Relaxed point defects in Li6ZnGeSi2Te2Se8 (C2)

Each is one defect in a periodic cell, named by the atoms that it adds and removes. Nearby atoms may have rearranged, and its site needn't be the most stable one. Unless it was free, the lattice is the bulk crystal's, which may come from another functional.

One interstitial Se atom (Ge3Li18Se25Si6Te6Zn3, charge -2), loosely relaxed in r2SCAN+rVV10:
61
Lattice="6.4381 -8.7371 -0.0053 6.4381 8.7371 -0.0053 -0.2525 0 12.6575" pbc="T T T"
Ge 6.259 8.486 0.023
Ge 6.922 -3.088 0.157
Se 8.47 1.491 0.524
Se 8.694 -4.861 0.597
Se 1.932 -1.009 0.717
Te 5.188 -0.54 1.035
Li 2.967 1.368 1.044
Li 10.158 -2.957 1.286
Li 10.084 3.265 1.43
Te 5.67 -7.31 2.027
Te 5.944 4.22 1.953
Li 7.635 0.05 2.4
Li 8.006 6.115 2.557
Li 7.745 -5.555 2.699
Se 6.317 -2.252 2.727
Se 9.705 -1.334 3.229
Se 3.221 -4.175 3.581
Se 3.204 1.697 3.585
Si 11.492 -0.179 3.904
Si 5.124 2.768 3.94
Si 5.087 -3.194 4.349
Se 6.894 1.403 4.408
Se 6.889 7.295 4.448
Se 6.822 -4.653 4.802
Li 8.873 -3.094 4.824
Li 2.527 -0.148 5.121
Li 8.906 2.764 5.124
Se 4.546 4.33 5.513
Se 10.825 1.173 5.642
Se 4.425 -1.628 5.9
Zn 6.371 -0.147 6.275
Zn 6.371 5.756 6.318
Zn 6.24 -6.22 6.549
Se 8.212 -1.681 6.778
Se 8.21 4.278 7.038
Se 1.73 1.149 7.176
Li 3.678 2.829 7.347
Li 10.065 -0.2 7.609
Li 3.714 -3.025 7.847
Se 5.766 1.553 8.022
Se 5.749 -4.484 8.225
Se 5.715 7.2 8.211
Si 7.567 -3.078 8.506
Si 7.552 2.816 8.674
Si 1.056 -0.248 8.855
Se 9.411 -4.26 9.042
Se 9.377 1.634 9.198
Se 2.85 -1.393 9.536
Li 4.865 0.062 9.759
Li 4.764 5.847 10.093
Li 4.614 -5.516 10.198
Te 6.876 -1.61 10.327
Te 6.648 -7.391 10.647
Te 7.023 4.356 10.675
Li 2.443 3.069 11.039
Li 8.847 0.141 11.165
Se 4.445 1.539 11.704
Li 3.311 -2.265 11.919
Se 10.577 -1.495 12.023
Se 4.609 -4.347 12.299
Ge 6.33 2.68 12.546

One interstitial Se atom (Ge3Li18Se25Si6Te6Zn3, charge -1, atomic moments summing to 0.6 μB), loosely relaxed in r2SCAN+rVV10:
61
Lattice="6.4381 -8.7371 -0.0053 6.4381 8.7371 -0.0053 -0.2525 0 12.6575" pbc="T T T"
Ge 6.592 -3.179 0.017
Ge 6.275 8.515 0.035
Se 8.528 -4.625 0.524
Se 8.437 1.493 0.559
Se 1.903 -1.056 0.722
Te 5.245 -0.642 0.98
Li 2.868 1.345 0.973
Li 10.141 -2.859 1.314
Li 10.071 3.184 1.49
Te 5.72 -7.297 2.048
Te 5.914 4.268 1.956
Li 7.632 0.049 2.431
Li 7.999 6.097 2.581
Li 7.799 -5.501 2.703
Se 6.389 -2.33 2.664
Se 9.707 -1.3 3.274
Se 3.241 1.682 3.45
Se 3.249 -4.182 3.571
Si 11.515 -0.168 3.933
Si 5.134 2.771 3.915
Si 5.122 -3.206 4.315
Se 6.893 1.405 4.416
Se 6.893 7.287 4.473
Se 6.869 -4.628 4.814
Li 8.909 -3.054 4.907
Li 2.524 -0.11 5.071
Li 8.913 2.766 5.119
Se 4.529 4.28 5.525
Se 10.854 1.209 5.648
Se 4.451 -1.607 5.818
Zn 6.36 -0.123 6.306
Zn 6.353 5.721 6.323
Zn 6.269 -6.196 6.56
Se 8.209 -1.641 6.854
Se 8.203 4.25 7.042
Se 1.757 1.169 7.16
Li 3.722 2.789 7.398
Li 10.116 -0.187 7.599
Li 3.722 -3.023 7.758
Se 5.777 1.503 8.107
Se 5.77 -4.449 8.232
Se 5.748 7.207 8.211
Si 7.61 -3.093 8.537
Si 7.569 2.793 8.689
Si 1.101 -0.251 8.822
Se 9.462 -4.254 9.047
Se 9.381 1.593 9.213
Se 2.902 -1.398 9.475
Li 4.888 0.046 9.903
Li 4.67 -5.611 10.126
Li 4.801 5.875 10.093
Te 6.934 -1.664 10.447
Te 6.723 -7.398 10.651
Te 7.019 4.345 10.674
Li 2.457 3.134 11.042
Li 8.891 0.171 11.222
Li 3.084 -2.331 11.81
Se 4.398 1.585 11.789
Se 10.617 -1.472 12.028
Se 4.367 -4.419 12.203
Ge 6.321 2.721 12.58

One interstitial Te atom (Ge3Li18Se24Si6Te7Zn3, charge -2), loosely relaxed in r2SCAN+rVV10:
61
Lattice="6.4381 -8.7371 -0.0053 6.4381 8.7371 -0.0053 -0.2525 0 12.6575" pbc="T T T"
Ge 6.44 -3.308 0.031
Ge 6.386 2.904 -0.005
Ge 1.292 0.505 0.371
Se 8.257 -4.606 0.62
Se 2.814 -1.512 0.568
Se 8.274 1.704 0.591
Li 9.859 -2.79 1.528
Li 4.223 0.254 1.459
Li 9.985 3.312 1.475
Te 6.108 -1.641 2.072
Te 11.783 1.404 2.148
Te 5.771 4.383 2.118
Li 7.92 6.249 2.406
Li 7.574 -5.882 2.63
Li 8.101 0.262 2.572
Se 3.269 1.593 3.321
Se 3.186 -4.051 3.5
Se 9.606 -1.351 3.633
Si 5.115 -3.036 3.991
Si 5.079 2.743 3.953
Si 11.409 -0.076 4.054
Se 6.816 7.313 4.443
Se 6.871 -4.39 4.537
Se 6.884 1.423 4.468
Li 2.474 -0.111 4.949
Li 8.946 2.83 5.073
Li 8.886 -3.061 5.254
Se 4.486 -1.527 5.594
Se 4.459 4.182 5.636
Se 10.817 1.309 5.812
Zn 6.261 -5.959 6.345
Zn 6.299 -0.065 6.344
Zn 6.281 5.738 6.279
Se 1.725 1.307 6.862
Se 8.096 4.221 7.015
Se 8.106 -1.533 7.104
Li 3.646 -2.994 7.466
Li 3.633 2.79 7.576
Li 10.108 -0.12 7.709
Se 5.689 -4.323 8.145
Se 5.686 1.425 8.212
Se 5.752 7.272 8.159
Si 1.115 -0.096 8.588
Si 7.48 -3.029 8.713
Si 7.47 2.778 8.699
Se 2.943 -1.286 9.123
Se 9.376 -4.123 9.156
Se 9.318 1.655 9.272
Li 4.815 -5.711 10.011
Li 4.644 0.182 10.15
Li 4.592 6.229 10.17
Te 6.948 -7.288 10.417
Te 6.767 4.405 10.551
Te 6.691 -1.602 10.709
Li 2.643 -2.778 11.161
Li 2.51 3.212 11.169
Li 8.747 0.41 11.302
Se 4.307 -4.51 12.071
Se 9.926 -1.52 12.113
Se 4.264 1.651 12.095
Te 6.027 7.075 12.634

One interstitial Te atom (Ge3Li18Se24Si6Te7Zn3, charge -1, atomic moments summing to 0.6 μB), loosely relaxed in r2SCAN+rVV10:
61
Lattice="6.4381 -8.7371 -0.0053 6.4381 8.7371 -0.0053 -0.2525 0 12.6575" pbc="T T T"
Ge 6.371 -3.289 0.002
Ge 6.445 2.872 0.001
Ge 0.95 0.424 0.282
Se 8.136 -4.688 0.562
Se 8.302 1.61 0.587
Se 2.663 -1.249 0.73
Li 9.808 -2.908 1.427
Li 10.112 3.143 1.398
Li 4.298 0.355 1.51
Te 6.099 -1.648 2.064
Te 5.791 4.335 2.123
Te 5.723 -7.254 2.252
Li 7.929 6.161 2.461
Li 8.041 0.262 2.612
Li 7.818 -5.658 2.807
Se 3.268 -4.153 3.408
Se 3.305 1.612 3.372
Se 9.696 -1.337 3.466
Si 5.12 -3.046 3.991
Si 11.506 -0.147 4.024
Si 5.122 2.742 3.998
Se 6.908 1.414 4.521
Se 6.869 7.248 4.479
Se 6.898 -4.318 4.638
Li 2.472 -0.109 4.959
Li 8.941 2.855 5.079
Li 8.949 -2.951 5.202
Se 4.441 -1.556 5.59
Se 4.469 4.209 5.64
Se 10.832 1.283 5.708
Zn 6.289 5.717 6.335
Zn 6.247 -5.974 6.355
Zn 6.265 -0.103 6.359
Se 1.71 1.299 6.88
Se 8.127 4.235 7.031
Se 8.093 -1.536 7.106
Li 3.656 -2.977 7.54
Li 3.648 2.765 7.53
Li 10.107 -0.119 7.636
Se 5.674 -4.367 8.174
Se 5.705 1.434 8.206
Se 5.734 7.292 8.169
Si 1.1 -0.097 8.599
Si 7.477 -3.068 8.687
Si 7.507 2.764 8.686
Se 9.372 -4.169 9.099
Se 2.918 -1.264 9.19
Se 9.362 1.639 9.221
Li 4.742 -5.664 10.1
Li 4.665 0.213 10.134
Li 4.578 6.162 10.096
Te 6.963 -7.223 10.427
Te 6.802 4.372 10.548
Te 6.68 -1.618 10.673
Li 8.71 0.409 11.225
Li 2.6 3.244 11.17
Li 2.471 -2.572 11.297
Se 9.775 -1.615 11.986
Se 4.142 -4.337 12.063
Se 4.31 1.65 12.096
Te 5.807 6.996 12.615

One interstitial Si atom (Ge3Li18Se24Si7Te6Zn3, charge +4), loosely relaxed in r2SCAN+rVV10:
61
Lattice="6.4381 -8.7371 -0.0053 6.4381 8.7371 -0.0053 -0.2525 0 12.6575" pbc="T T T"
Ge 6.502 8.422 0.004
Se 1.965 -1.565 0.503
Se 8.527 -4.398 0.63
Se 8.538 1.456 0.578
Li 3.789 -0.062 1.212
Si 3.809 3.101 1.238
Li 9.865 -2.353 1.37
Li 10.275 3.057 1.481
Te 5.883 -7.489 2.028
Te 5.928 -1.598 2.024
Te 5.907 4.394 1.978
Li 7.952 0.262 2.624
Li 7.647 -5.563 2.676
Li 1.909 -2.272 2.796
Se 3.442 1.793 3.112
Se 3.236 -4.233 3.393
Se 9.643 -1.278 3.508
Si 5.048 -3.089 3.991
Si 11.512 -0.168 4.012
Si 5.318 2.865 4.081
Se 6.957 1.446 4.54
Se 6.793 7.157 4.505
Se 6.848 -4.318 4.583
Li 8.991 2.849 5.141
Li 8.879 -2.954 5.164
Li 2.208 -0.175 5.302
Se 4.4 -1.434 5.432
Se 10.921 1.336 5.608
Se 4.445 4.231 5.612
Zn 6.255 -5.924 6.397
Zn 6.232 -0.099 6.405
Zn 6.304 5.681 6.435
Se 8.081 -1.52 7.064
Se 1.68 1.397 7.113
Se 8.153 4.226 7.064
Li 3.649 -2.889 7.412
Li 10.132 -0.092 7.52
Li 3.679 2.825 7.594
Se 5.616 -4.288 8.147
Se 5.704 1.478 8.226
Se 5.718 7.288 8.191
Si 7.451 -3.055 8.604
Si 1.077 -0.146 8.703
Si 7.574 2.715 8.668
Se 9.307 -4.152 9.163
Se 2.93 -1.296 9.183
Se 9.368 1.546 9.24
Li 4.756 -5.704 9.957
Li 4.658 0.165 10.035
Li 4.692 5.997 10.015
Te 6.889 4.351 10.543
Te 6.871 -1.499 10.65
Te 6.813 -7.417 10.688
Li 2.377 3.159 11.073
Li 2.569 -2.733 11.151
Li 9.163 0.149 11.271
Se 4.253 -4.469 12.059
Se 10.814 -1.559 12.099
Se 4.391 1.759 12.212
Ge 5.788 -2.893 12.482
Ge 6.602 2.837 12.597

One interstitial Si atom (Ge3Li18Se24Si7Te6Zn3, charge +3, atomic moments summing to 0.6 μB), loosely relaxed in r2SCAN+rVV10:
61
Lattice="6.4381 -8.7371 -0.0053 6.4381 8.7371 -0.0053 -0.2525 0 12.6575" pbc="T T T"
Se 1.931 -1.529 0.494
Se 8.508 -4.378 0.617
Se 8.515 1.428 0.562
Li 3.794 -0.082 1.226
Si 3.829 3.066 1.244
Li 9.981 -2.427 1.397
Li 10.226 3.069 1.436
Te 5.862 -7.441 2.011
Te 5.908 -1.596 2.007
Te 5.99 4.383 2.027
Li 7.902 0.234 2.607
Li 7.681 -5.573 2.686
Li 1.868 -2.335 2.761
Se 3.446 1.759 3.149
Se 3.279 -4.224 3.396
Se 9.651 -1.253 3.487
Si 5.086 -3.052 3.973
Si 11.518 -0.142 3.995
Si 5.31 2.865 4.089
Se 6.963 1.451 4.546
Se 6.805 7.185 4.5
Se 6.878 -4.306 4.582
Li 8.993 2.868 5.122
Li 8.902 -2.934 5.152
Li 2.257 -0.162 5.268
Se 4.417 -1.455 5.478
Se 10.923 1.349 5.603
Se 4.439 4.236 5.632
Zn 6.251 -5.89 6.392
Zn 6.256 -0.105 6.398
Zn 6.299 5.698 6.427
Se 8.151 4.242 7.049
Se 8.095 -1.536 7.068
Se 1.673 1.402 7.085
Li 3.663 -2.9 7.443
Li 10.116 -0.08 7.514
Li 3.669 2.834 7.608
Se 5.634 -4.294 8.172
Se 5.703 1.483 8.205
Se 5.708 7.303 8.186
Si 7.451 -3.025 8.66
Si 1.067 -0.125 8.691
Si 7.563 2.729 8.656
Se 9.304 -4.157 9.189
Se 2.914 -1.274 9.184
Se 9.364 1.568 9.224
Li 4.708 -5.662 10.009
Li 4.694 0.149 10.022
Li 4.692 6 10.021
Te 6.869 4.342 10.544
Te 6.784 -7.381 10.664
Te 6.813 -1.52 10.676
Li 2.394 3.137 11.097
Li 2.559 -2.71 11.157
Li 9.061 0.127 11.226
Se 4.164 -4.421 12.061
Se 10.777 -1.511 12.08
Se 4.393 1.697 12.195
Ge 5.981 -3.129 12.559
Ge 6.573 2.811 12.598
Ge 6.22 8.456 12.643

One interstitial Ge atom (Ge4Li18Se24Si6Te6Zn3, charge +4), loosely relaxed in r2SCAN+rVV10:
61
Lattice="6.4381 -8.7371 -0.0053 6.4381 8.7371 -0.0053 -0.2525 0 12.6575" pbc="T T T"
Ge 6.385 8.501 0.09
Se 8.249 -4.479 0.514
Se 8.097 1.619 0.611
Se 1.701 -1.58 0.791
Li 3.701 0.043 1.029
Li 9.406 -2.412 1.141
Li 10.024 3.212 1.303
Te 5.838 -1.625 1.942
Te 6.5 4.033 1.898
Te 5.759 -7.217 2.011
Li 7.825 0.051 2.491
Li 7.985 -5.662 2.639
Li 2.626 -1.691 3.166
Se 3.457 1.512 3.151
Se 3.296 -4.121 3.348
Ge 5.28 5.792 3.461
Se 9.855 -1.371 3.57
Si 5.372 2.49 3.71
Si 5.192 -3.115 3.943
Si 11.561 0.178 4.028
Se 6.973 -4.401 4.529
Se 7.08 1.272 4.493
Se 6.813 7.335 4.555
Li 8.917 2.947 4.975
Li 2.965 0.356 5.301
Se 4.773 4.245 5.252
Li 8.869 -3.098 5.462
Se 4.444 -1.623 5.536
Se 10.821 1.457 5.686
Zn 6.235 -0.154 6.341
Zn 6.251 -5.797 6.428
Zn 6.47 5.745 6.688
Se 8.243 4.218 7.018
Se 8.057 -1.502 7.122
Se 1.523 1.276 7.057
Li 3.683 -2.915 7.598
Li 10.03 -0.033 7.587
Li 3.407 2.726 7.76
Se 5.599 1.588 7.959
Se 5.657 -4.305 8.235
Se 5.595 7.315 8.237
Si 7.456 2.764 8.601
Si 7.447 -2.999 8.733
Si 0.993 -0.16 8.787
Se 9.334 -4.119 9.136
Se 2.802 -1.338 9.302
Se 9.19 1.565 9.279
Li 4.733 0.126 9.82
Li 4.615 -5.705 10.007
Li 4.592 6.066 10.15
Te 6.754 4.366 10.485
Te 6.707 -7.375 10.71
Te 6.768 -1.53 10.72
Li 2.363 3.214 11.102
Li 8.922 0.212 11.326
Li 2.445 -2.65 11.405
Se 4.067 1.505 11.798
Se 4.155 -4.37 11.992
Se 10.637 -1.392 12.186
Ge 6.015 2.583 12.174
Ge 6.088 -3.273 12.588

One interstitial Ge atom (Ge4Li18Se24Si6Te6Zn3, charge +2), loosely relaxed in r2SCAN+rVV10:
61
Lattice="6.4381 -8.7371 -0.0053 6.4381 8.7371 -0.0053 -0.2525 0 12.6575" pbc="T T T"
Ge 6.52 2.729 0.04
Se 8.466 -4.384 0.515
Se 1.856 -1.362 0.603
Se 8.387 1.48 0.585
Ge 2.188 1.675 0.728
Li 10.17 -2.692 1.443
Li 10.062 3.165 1.42
Li 4.009 -0.172 1.481
Te 5.758 -7.336 1.99
Te 5.868 4.337 1.991
Te 6.078 -1.672 2.083
Li 7.986 0.286 2.666
Li 7.933 6.073 2.666
Li 7.933 -5.332 2.805
Se 3.273 1.611 3.26
Se 3.284 -4.18 3.434
Se 9.736 -1.265 3.416
Si 5.131 2.821 3.897
Si 5.106 -3.053 4.041
Si 11.552 -0.127 4.023
Se 6.838 1.469 4.5
Se 6.897 7.305 4.533
Se 6.877 -4.323 4.692
Li 2.417 0.013 5.108
Li 8.879 2.886 5.114
Li 8.891 -2.854 5.172
Se 4.406 4.256 5.505
Se 4.407 -1.503 5.57
Se 10.884 1.377 5.598
Zn 6.26 5.711 6.339
Zn 6.209 -0.051 6.385
Zn 6.259 -5.944 6.456
Se 8.062 -1.472 7.1
Se 1.692 1.356 7.129
Se 8.088 4.262 7.076
Li 3.633 -2.932 7.524
Li 3.677 2.879 7.484
Li 10.099 -0.028 7.552
Se 5.651 -4.312 8.215
Se 5.65 1.51 8.22
Se 5.686 7.312 8.168
Si 7.463 -3.013 8.673
Si 1.073 -0.175 8.706
Si 7.484 2.779 8.705
Se 9.349 -4.131 9.097
Se 2.876 -1.332 9.303
Se 9.31 1.625 9.253
Li 4.712 6.016 10.017
Li 4.644 -5.598 10.06
Li 4.705 0.13 10.064
Te 6.732 -7.366 10.659
Te 6.82 -1.558 10.705
Te 6.774 4.297 10.668
Li 2.683 3.177 11.048
Li 2.497 -2.725 11.335
Li 8.94 0.213 11.264
Se 4.267 -4.368 12.132
Se 10.617 -1.495 12.061
Se 4.313 1.447 12.172
Ge 6.186 -3.211 12.643
Ge 6.033 8.463 12.634

One interstitial Ge atom (Ge4Li18Se24Si6Te6Zn3, charge +3, atomic moments summing to 0.7 μB), loosely relaxed in r2SCAN+rVV10:
61
Lattice="6.4381 -8.7371 -0.0053 6.4381 8.7371 -0.0053 -0.2525 0 12.6575" pbc="T T T"
Ge 6.471 8.42 0.113
Se 8.425 1.243 0.406
Se 8.473 -4.128 0.638
Se 1.872 -1.577 0.747
Li 8.885 -1.579 0.951
Li 3.721 0.098 1.152
Li 10.023 3.079 1.285
Te 5.823 -7.242 1.961
Te 5.824 -1.573 1.997
Te 6.535 3.863 1.978
Li 8.004 -5.585 2.566
Li 7.656 0.382 2.562
Ge 4.919 5.884 3.015
Li 2.468 -1.85 3.136
Se 3.372 1.531 3.226
Se 3.32 -4.189 3.33
Se 9.601 -1.051 3.527
Si 5.252 2.559 3.827
Si 5.181 -3.126 3.957
Si 11.486 0.207 3.986
Se 6.632 7.268 4.378
Se 6.959 -4.417 4.522
Se 6.95 1.348 4.665
Li 8.892 2.96 5.039
Li 8.759 -2.883 5.223
Se 4.549 4.373 5.178
Li 2.756 0.211 5.255
Se 4.403 -1.659 5.559
Se 10.847 1.49 5.693
Zn 6.288 -5.834 6.435
Zn 6.174 -0.195 6.458
Zn 6.291 5.737 6.495
Se 8.114 4.26 7.021
Se 1.59 1.299 7.107
Se 8.056 -1.552 7.156
Li 10.07 -0.082 7.509
Li 3.517 2.932 7.482
Li 3.638 -2.99 7.583
Se 5.574 1.574 8.073
Se 5.661 -4.336 8.238
Se 5.622 7.284 8.244
Si 7.462 2.751 8.623
Si 7.474 -3.07 8.764
Si 1.028 -0.184 8.778
Se 9.317 -4.228 9.248
Se 9.275 1.575 9.163
Se 2.845 -1.356 9.282
Li 4.701 0.147 9.922
Li 4.666 -5.725 10.035
Li 4.709 5.912 10.189
Te 6.886 4.247 10.613
Te 6.745 -7.442 10.747
Te 6.795 -1.531 10.686
Li 9.218 -0.043 11.099
Li 2.456 3.185 11.34
Li 2.575 -2.695 11.379
Se 4.23 1.474 11.94
Se 4.299 -4.398 12.057
Se 10.829 -1.716 12.419
Ge 6.26 2.441 12.355
Ge 6.176 -3.201 12.644

Se in place of one Li atom (Ge3Li17Se25Si6Te6Zn3, charge +1), loosely relaxed in r2SCAN+rVV10:
60
Lattice="6.4381 -8.7371 -0.0053 6.4381 8.7371 -0.0053 -0.2525 0 12.6575" pbc="T T T"
Ge 6.528 8.565 0.046
Se 8.29 -4.411 0.549
Se 1.924 -1.46 0.579
Se 8.384 1.735 0.73
Li 9.99 -2.804 1.42
Li 3.693 0.175 1.355
Li 10.264 3.279 1.454
Te 5.83 -7.34 2.027
Te 5.823 -1.545 1.963
Te 5.83 4.297 1.96
Li 7.904 -5.615 2.636
Li 7.89 0.105 2.601
Li 7.914 6.017 2.618
Se 9.726 -1.316 3.393
Se 3.286 1.607 3.356
Se 3.289 -4.163 3.464
Si 5.1 2.765 3.928
Si 5.132 -3.005 3.972
Si 11.54 -0.139 3.951
Se 6.924 1.493 4.446
Se 6.911 -4.328 4.507
Se 6.907 7.313 4.476
Li 8.913 -2.927 5.138
Li 2.499 -0.024 5.096
Li 8.932 2.873 5.103
Se 4.454 4.255 5.539
Se 4.497 -1.513 5.582
Se 10.898 1.343 5.573
Zn 6.288 -5.914 6.32
Zn 6.34 -0.067 6.299
Zn 6.246 5.766 6.277
Se 8.093 4.317 7.011
Se 8.14 -1.538 7.097
Se 1.681 1.345 7.06
Li 3.685 -2.943 7.503
Li 10.123 -0.052 7.548
Li 3.662 2.864 7.505
Se 5.683 -4.346 8.133
Se 5.699 1.491 8.139
Se 5.697 7.298 8.166
Si 7.417 2.873 8.629
Si 7.476 -3.055 8.695
Si 1.078 -0.15 8.679
Se 9.39 1.856 9.094
Se 9.308 -4.24 9.205
Se 2.9 -1.311 9.224
Li 4.773 0.113 10.003
Li 4.59 6.054 10.006
Li 4.809 -5.564 10.094
Te 6.818 -7.371 10.642
Te 6.75 4.354 10.629
Te 6.827 -1.582 10.657
Li 2.525 -2.688 11.253
Li 2.513 3.114 11.252
Se 9.444 0.704 11.543
Se 4.265 1.436 12.018
Se 4.223 -4.318 12.08
Se 10.716 -1.393 12.165
Ge 6.161 -3.163 12.611
Ge 6.08 2.728 12.571

Se in place of one Li atom (Ge3Li17Se25Si6Te6Zn3, charge +3), loosely relaxed in r2SCAN+rVV10:
60
Lattice="6.4381 -8.7371 -0.0053 6.4381 8.7371 -0.0053 -0.2525 0 12.6575" pbc="T T T"
Se 8.329 1.542 0.547
Se 8.385 -4.376 0.582
Se 1.914 -1.424 0.554
Li 10.167 -2.787 1.258
Li 3.499 0.357 1.283
Li 10.227 3.167 1.417
Te 5.678 -1.547 1.912
Te 5.823 -7.348 1.967
Te 5.875 4.312 1.998
Li 7.866 -5.617 2.624
Se 7.804 0.173 2.583
Li 7.906 6.131 2.601
Se 3.328 -4.054 3.339
Se 9.798 -1.409 3.381
Se 3.264 1.62 3.384
Si 11.584 -0.03 3.949
Si 5.018 2.853 3.909
Si 5.154 -3.021 4.082
Se 6.923 -4.335 4.522
Se 6.827 7.29 4.479
Se 6.872 1.571 4.628
Li 9.005 3.013 5.049
Li 2.444 -0.041 5.097
Li 8.875 -2.969 5.221
Se 4.491 -1.497 5.614
Se 10.851 1.383 5.561
Se 4.488 4.306 5.563
Zn 6.283 -5.918 6.378
Zn 6.317 5.761 6.395
Zn 6.328 -0.185 6.503
Se 1.673 1.344 7.037
Se 8.22 -1.533 7.123
Se 8.163 4.279 7.057
Li 3.627 2.871 7.494
Li 3.697 -2.943 7.563
Li 10.177 0.017 7.608
Se 5.719 1.551 8.115
Se 5.724 -4.319 8.168
Se 5.71 7.306 8.187
Si 7.56 -3.077 8.692
Si 1.074 -0.123 8.692
Si 7.545 2.795 8.69
Se 9.376 -4.236 9.237
Se 2.911 -1.271 9.219
Se 9.348 1.648 9.317
Li 4.74 0.19 9.954
Li 4.731 5.997 10.048
Li 4.736 -5.59 10.061
Te 6.795 -7.349 10.639
Te 6.835 -1.525 10.617
Te 6.883 4.319 10.665
Li 9.002 0.083 11.222
Li 2.494 3.095 11.237
Li 2.58 -2.618 11.256
Se 4.27 1.462 12.006
Se 4.287 -4.262 12.113
Se 10.74 -1.444 12.07
Ge 6.295 -3.201 12.532
Ge 6.052 2.769 12.588
Ge 6.201 8.501 12.609

Se in place of one Li atom (Ge3Li17Se25Si6Te6Zn3, charge -1), loosely relaxed in r2SCAN+rVV10:
60
Lattice="6.4381 -8.7371 -0.0053 6.4381 8.7371 -0.0053 -0.2525 0 12.6575" pbc="T T T"
Ge 0.495 -0.028 0.174
Se 8.25 1.505 0.326
Se 8.2 -4.451 0.542
Se 2.41 -1.204 0.739
Li 9.822 -2.566 1.173
Li 10.046 3.03 1.237
Li 4.079 0.412 1.483
Te 5.863 -7.254 2.039
Te 5.984 -1.548 2.026
Te 5.739 4.376 2.048
Li 7.997 0.392 2.495
Li 7.925 6.067 2.529
Li 7.918 -5.564 2.699
Se 3.319 -4.208 3.312
Se 9.725 -1.208 3.339
Se 3.3 1.678 3.455
Si 5.115 -3.027 3.935
Si 11.562 -0.085 3.929
Si 5.133 2.847 3.98
Se 6.913 1.5 4.482
Se 6.914 7.343 4.469
Se 6.908 -4.299 4.564
Li 8.941 -2.855 5.076
Li 2.483 -0.005 5.102
Li 8.927 2.94 5.08
Se 4.436 -1.559 5.564
Se 10.889 1.378 5.573
Se 4.473 4.341 5.601
Zn 6.257 -0.051 6.317
Zn 6.309 5.806 6.338
Zn 6.261 -5.885 6.359
Se 8.13 4.315 7.031
Se 8.085 -1.516 7.054
Se 1.678 1.385 7.063
Li 3.66 2.904 7.501
Li 3.648 -2.914 7.572
Li 10.055 0.038 7.582
Se 5.664 1.525 8.121
Se 5.655 -4.334 8.199
Se 5.69 7.389 8.163
Si 7.458 -3.009 8.682
Si 1.062 -0.077 8.719
Si 7.502 2.811 8.677
Se 9.31 -4.155 9.155
Se 2.885 -1.237 9.285
Se 9.215 1.598 9.314
Li 4.612 -5.686 10.067
Li 4.67 0.322 10.075
Li 4.49 6.252 10.058
Te 6.704 4.391 10.529
Te 6.739 -1.49 10.648
Te 6.835 -7.273 10.663
Li 2.516 3.239 11.212
Li 2.397 -2.629 11.335
Se 9.483 -1.252 11.671
Se 4.167 -4.283 12.034
Se 4.232 1.664 12.076
Se 5.278 6.905 12.448
Ge 6.109 -3.158 12.608
Ge 6.17 2.837 12.622

Se in place of one Li atom (Ge3Li17Se25Si6Te6Zn3, charge -3), loosely relaxed in r2SCAN+rVV10:
60
Lattice="6.4381 -8.7371 -0.0053 6.4381 8.7371 -0.0053 -0.2525 0 12.6575" pbc="T T T"
Se 8.286 1.538 0.392
Se 1.976 -1.374 0.561
Se 8.068 -4.578 0.653
Li 3.688 0.25 1.191
Li 9.996 3.088 1.427
Li 9.664 -2.809 1.603
Te 5.801 -1.563 1.984
Te 5.76 4.422 2.007
Te 5.577 -7.34 2.24
Li 7.882 0.283 2.478
Li 7.902 6.094 2.512
Li 7.667 -5.754 2.765
Se 3.32 1.679 3.255
Se 3.239 -4.15 3.482
Se 9.543 -1.21 3.6
Si 5.105 2.86 3.906
Si 5.091 -2.993 3.974
Si 11.416 -0.045 4.117
Se 6.896 1.529 4.436
Se 6.807 7.32 4.425
Se 6.866 -4.284 4.611
Li 2.474 -0.061 4.849
Li 9.013 2.807 5.154
Li 8.884 -2.898 5.294
Se 4.469 -1.477 5.576
Se 4.474 4.29 5.588
Se 10.854 1.261 5.939
Zn 6.304 0.029 6.334
Zn 6.348 5.806 6.27
Zn 6.282 -5.927 6.433
Se 1.828 1.373 6.773
Se 8.144 4.32 6.962
Se 8.111 -1.405 7.168
Li 3.716 -2.968 7.489
Li 3.683 2.868 7.531
Li 10.187 -0.204 8.125
Se 6.007 7.338 8.149
Se 5.726 -4.284 8.249
Se 5.748 1.56 8.199
Si 1.345 0.008 8.581
Si 7.521 2.941 8.692
Si 7.504 -2.946 8.764
Se 9.426 -4.051 9.078
Se 3.155 -1.232 9.128
Se 9.425 1.929 9.158
Li 4.643 6.315 9.954
Li 4.929 0.184 10.142
Li 5.006 -5.789 10.189
Te 7.308 -7.199 10.41
Te 6.738 4.464 10.58
Se 10.019 -0.254 10.824
Te 6.954 -1.592 10.885
Li 2.518 -2.577 11.234
Li 2.701 3.52 11.273
Se 4.252 1.691 11.987
Se 4.081 -4.438 12.053
Se 10.748 -2.093 12.33
Ge 5.989 -3.279 12.641
Ge 6.183 2.81 12.624
Ge 6.068 8.571 12.561
